Relaxed structures from a DFT study of CH3NHC adsorbed on W(110)

They can include metastable forms and reference structures, such as a clean host or a free molecule. Learned potentials proposed many of the starting structures, and made any amorphous part.

A slab (C2H4NW64), relaxed in rev-vdW-DF2 with the first 32 atoms held:
71
Lattice="10.9878 0 0 -3.6626 10.3594 0 0 0 25" pbc="T T F"
W 0 0 6
W 2.747 0 6
W 5.494 0 6
W 8.241 0 6
W -0.916 2.59 6
W 1.831 2.59 6
W 4.578 2.59 6
W 7.325 2.59 6
W -1.831 5.18 6
W 0.916 5.18 6
W 3.663 5.18 6
W 6.41 5.18 6
W -2.747 7.769 6
W 0 7.769 6
W 2.747 7.769 6
W 5.494 7.769 6
W 0.916 1.295 8.243
W 3.663 1.295 8.243
W 6.41 1.295 8.243
W 9.156 1.295 8.243
W 0 3.885 8.243
W 2.747 3.885 8.243
W 5.494 3.885 8.243
W 8.241 3.885 8.243
W -0.916 6.475 8.243
W 1.831 6.475 8.243
W 4.578 6.475 8.243
W 7.325 6.475 8.243
W -1.831 9.064 8.243
W 0.916 9.064 8.243
W 3.663 9.064 8.243
W 6.41 9.064 8.243
W 2.751 0.004 10.495
W 8.239 0.001 10.482
W 10.986 0.001 10.492
W -0.917 2.591 10.486
W 1.829 2.588 10.488
W 4.577 2.577 10.478
W 7.316 2.592 10.492
W -1.835 5.191 10.495
W 0.917 5.18 10.484
W 3.673 5.173 10.496
W 6.407 5.186 10.494
W -2.727 7.781 10.462
W 0.002 7.767 10.489
W 2.75 7.767 10.486
W 5.506 7.774 10.496
W 1.834 10.356 10.49
W 8.3 3.848 12.644
W 2.739 3.88 12.64
W -1.834 9.048 12.649
W 6.401 9.074 12.642
W 0.921 1.289 12.654
W 3.668 1.285 12.652
W 6.415 1.282 12.656
W 9.154 1.297 12.661
W 0.01 3.886 12.658
W 5.503 3.868 12.732
W -0.93 6.468 12.664
W 1.837 6.47 12.66
W 4.529 6.511 12.711
W 7.326 6.453 12.735
W 0.913 9.055 12.659
W 3.659 9.076 12.66
C 5.938 5.625 14.017
N 5.741 4.553 14.917
H 7.755 4.039 15.271
H 4.824 4.566 15.375
C 6.811 4.128 15.834
H 6.557 3.149 16.258
H 6.952 4.875 16.632

A slab (C2H4NW64), relaxed in rev-vdW-DF2 with the first 32 atoms held:
71
Lattice="10.9878 0 0 -3.6626 10.3594 0 0 0 25" pbc="T T F"
W 0 0 6
W 2.747 0 6
W 5.494 0 6
W 8.241 0 6
W -0.916 2.59 6
W 1.831 2.59 6
W 4.578 2.59 6
W 7.325 2.59 6
W -1.831 5.18 6
W 0.916 5.18 6
W 3.663 5.18 6
W 6.41 5.18 6
W -2.747 7.769 6
W 0 7.769 6
W 2.747 7.769 6
W 5.494 7.769 6
W 0.916 1.295 8.243
W 3.663 1.295 8.243
W 6.41 1.295 8.243
W 9.156 1.295 8.243
W 0 3.885 8.243
W 2.747 3.885 8.243
W 5.494 3.885 8.243
W 8.241 3.885 8.243
W -0.916 6.475 8.243
W 1.831 6.475 8.243
W 4.578 6.475 8.243
W 7.325 6.475 8.243
W -1.831 9.064 8.243
W 0.916 9.064 8.243
W 3.663 9.064 8.243
W 6.41 9.064 8.243
W 0 0.001 10.485
W 8.231 0.002 10.492
W -0.919 2.601 10.493
W 1.832 2.591 10.482
W 4.59 2.583 10.497
W 7.322 2.596 10.495
W -1.811 5.19 10.465
W 0.918 5.178 10.487
W 3.665 5.178 10.485
W 6.42 5.184 10.498
W 0.003 7.773 10.495
W 2.75 7.766 10.489
W 5.492 7.771 10.483
W 8.239 7.77 10.492
W 1.83 10.347 10.477
W -0.917 10.358 10.489
W 3.657 1.291 12.637
W 9.224 1.258 12.636
W -0.92 6.456 12.649
W 7.315 6.485 12.643
W 0.921 9.054 12.649
W 0.927 1.295 12.658
W 6.419 1.284 12.735
W -0.016 3.876 12.664
W 2.748 3.882 12.657
W 5.436 3.928 12.717
W 8.237 3.856 12.736
W 1.826 6.466 12.658
W 4.572 6.49 12.661
W -1.825 9.058 12.655
W 3.671 9.055 12.658
W 6.408 9.067 12.664
C 6.834 3.042 14.022
N 6.682 1.946 14.91
H 7.563 1.611 15.317
H 4.673 2.281 15.433
C 5.597 1.932 15.912
H 5.458 0.905 16.273
H 5.848 2.601 16.75

A slab (C2H4NW64), relaxed in rev-vdW-DF2 with the first 32 atoms held:
71
Lattice="10.9878 0 0 -3.6626 10.3594 0 0 0 25" pbc="T T F"
W 0 0 6
W 2.747 0 6
W 5.494 0 6
W 8.241 0 6
W -0.916 2.59 6
W 1.831 2.59 6
W 4.578 2.59 6
W 7.325 2.59 6
W -1.831 5.18 6
W 0.916 5.18 6
W 3.663 5.18 6
W 6.41 5.18 6
W -2.747 7.769 6
W 0 7.769 6
W 2.747 7.769 6
W 5.494 7.769 6
W 0.916 1.295 8.243
W 3.663 1.295 8.243
W 6.41 1.295 8.243
W 9.156 1.295 8.243
W 0 3.885 8.243
W 2.747 3.885 8.243
W 5.494 3.885 8.243
W 8.241 3.885 8.243
W -0.916 6.475 8.243
W 1.831 6.475 8.243
W 4.578 6.475 8.243
W 7.325 6.475 8.243
W -1.831 9.064 8.243
W 0.916 9.064 8.243
W 3.663 9.064 8.243
W 6.41 9.064 8.243
W -2.723 7.79 10.449
W -0.003 0.006 10.489
W 8.237 0.001 10.489
W 1.824 2.589 10.489
W 4.565 2.561 10.451
W 7.318 2.594 10.501
W 10.06 2.598 10.497
W 0.915 5.182 10.49
W 3.667 5.17 10.5
W 6.404 5.185 10.488
W 9.15 5.185 10.501
W 0.01 7.767 10.488
W 2.761 7.759 10.5
W 5.504 7.769 10.496
W -0.914 10.357 10.491
W 1.836 10.351 10.488
W 3.671 1.3 12.642
W 2.741 3.877 12.65
W -1.833 9.054 12.639
W 6.413 9.073 12.644
W 0.916 1.295 12.66
W 6.419 1.28 12.666
W 9.147 1.313 12.663
W 5.47 3.835 12.659
W -0.021 3.886 12.664
W 8.253 3.873 12.713
W -0.9 6.47 12.666
W 1.826 6.469 12.668
W 7.363 6.509 12.663
W 0.919 9.061 12.66
W 3.665 9.068 12.665
W 4.537 6.503 12.751
C 6.096 5.402 13.925
N 5.242 5.954 14.919
H 4.588 5.278 15.329
H 6.384 7.645 15.422
C 5.746 6.906 15.926
H 4.895 7.416 16.395
H 6.339 6.373 16.686

A slab (C2H4NW64), relaxed in rev-vdW-DF2 with the first 32 atoms held:
71
Lattice="10.9878 0 0 -3.6626 10.3594 0 0 0 25" pbc="T T F"
W 0 0 6
W 2.747 0 6
W 5.494 0 6
W 8.241 0 6
W -0.916 2.59 6
W 1.831 2.59 6
W 4.578 2.59 6
W 7.325 2.59 6
W -1.831 5.18 6
W 0.916 5.18 6
W 3.663 5.18 6
W 6.41 5.18 6
W -2.747 7.769 6
W 0 7.769 6
W 2.747 7.769 6
W 5.494 7.769 6
W 0.916 1.295 8.243
W 3.663 1.295 8.243
W 6.41 1.295 8.243
W 9.156 1.295 8.243
W 0 3.885 8.243
W 2.747 3.885 8.243
W 5.494 3.885 8.243
W 8.241 3.885 8.243
W -0.916 6.475 8.243
W 1.831 6.475 8.243
W 4.578 6.475 8.243
W 7.325 6.475 8.243
W -1.831 9.064 8.243
W 0.916 9.064 8.243
W 3.663 9.064 8.243
W 6.41 9.064 8.243
W 0.013 0.025 10.455
W 2.755 0 10.489
W 1.831 2.59 10.489
W 4.582 2.582 10.489
W 7.326 2.59 10.491
W 10.068 2.598 10.488
W 0.906 5.181 10.488
W 3.644 5.159 10.453
W 6.4 5.183 10.5
W 9.146 5.188 10.495
W 0 7.769 10.491
W 2.752 7.762 10.5
W 5.494 7.769 10.488
W 8.235 7.778 10.501
W 1.843 10.352 10.496
W 4.588 10.357 10.5
W 0.905 1.284 12.64
W 2.755 3.9 12.637
W 3.665 1.296 12.658
W 6.418 1.277 12.66
W 9.148 1.298 12.663
W -0.004 3.889 12.655
W 5.5 3.88 12.657
W 8.234 3.897 12.66
W 4.552 6.444 12.682
W -0.927 6.478 12.661
W 1.825 6.482 12.662
W 7.325 6.48 12.7
W -1.823 9.062 12.658
W 0.934 9.064 12.66
W 3.667 9.062 12.703
W 6.432 9.1 12.68
C 5.666 7.641 14.02
N 5.853 7.52 15.366
H 4.985 5.655 15.756
H 6.389 8.244 15.844
C 5.025 6.663 16.201
H 3.991 7.043 16.275
H 5.463 6.598 17.206

A slab (C2H4NW64), relaxed in rev-vdW-DF2 with the first 32 atoms held:
71
Lattice="10.9878 0 0 -3.6626 10.3594 0 0 0 25" pbc="T T F"
W 0 0 6
W 2.747 0 6
W 5.494 0 6
W 8.241 0 6
W -0.916 2.59 6
W 1.831 2.59 6
W 4.578 2.59 6
W 7.325 2.59 6
W -1.831 5.18 6
W 0.916 5.18 6
W 3.663 5.18 6
W 6.41 5.18 6
W -2.747 7.769 6
W 0 7.769 6
W 2.747 7.769 6
W 5.494 7.769 6
W 0.916 1.295 8.243
W 3.663 1.295 8.243
W 6.41 1.295 8.243
W 9.156 1.295 8.243
W 0 3.885 8.243
W 2.747 3.885 8.243
W 5.494 3.885 8.243
W 8.241 3.885 8.243
W -0.916 6.475 8.243
W 1.831 6.475 8.243
W 4.578 6.475 8.243
W 7.325 6.475 8.243
W -1.831 9.064 8.243
W 0.916 9.064 8.243
W 3.663 9.064 8.243
W 6.41 9.064 8.243
W 2.744 0.006 10.495
W 5.49 0.011 10.493
W 8.242 0.001 10.483
W -0.913 2.588 10.485
W 1.842 2.594 10.498
W 4.598 2.6 10.465
W 7.327 2.588 10.487
W -1.829 5.176 10.489
W 0.914 5.181 10.483
W 3.661 5.18 10.492
W 6.413 5.183 10.495
W -0.01 7.771 10.492
W 2.747 7.77 10.485
W 5.493 7.768 10.489
W 8.24 7.757 10.477
W -3.651 10.353 10.497
W 2.737 3.895 12.643
W 5.49 3.866 12.649
W 7.331 6.464 12.649
W 0.984 9.027 12.636
W 6.405 9.06 12.638
W 0.858 1.338 12.717
W 3.659 1.266 12.736
W 6.393 1.286 12.664
W 9.158 1.292 12.657
W -0.006 3.9 12.661
W 8.236 3.876 12.658
W -0.908 6.465 12.658
W 1.83 6.477 12.664
W 4.584 6.468 12.655
W -1.821 9.052 12.734
W 3.674 9.065 12.658
C 2.256 0.45 14.02
N -1.554 9.714 14.91
H -0.671 9.379 15.313
H 7.425 10.04 15.435
C -2.636 9.697 15.915
H -2.77 8.669 16.277
H 1.275 0.01 16.751
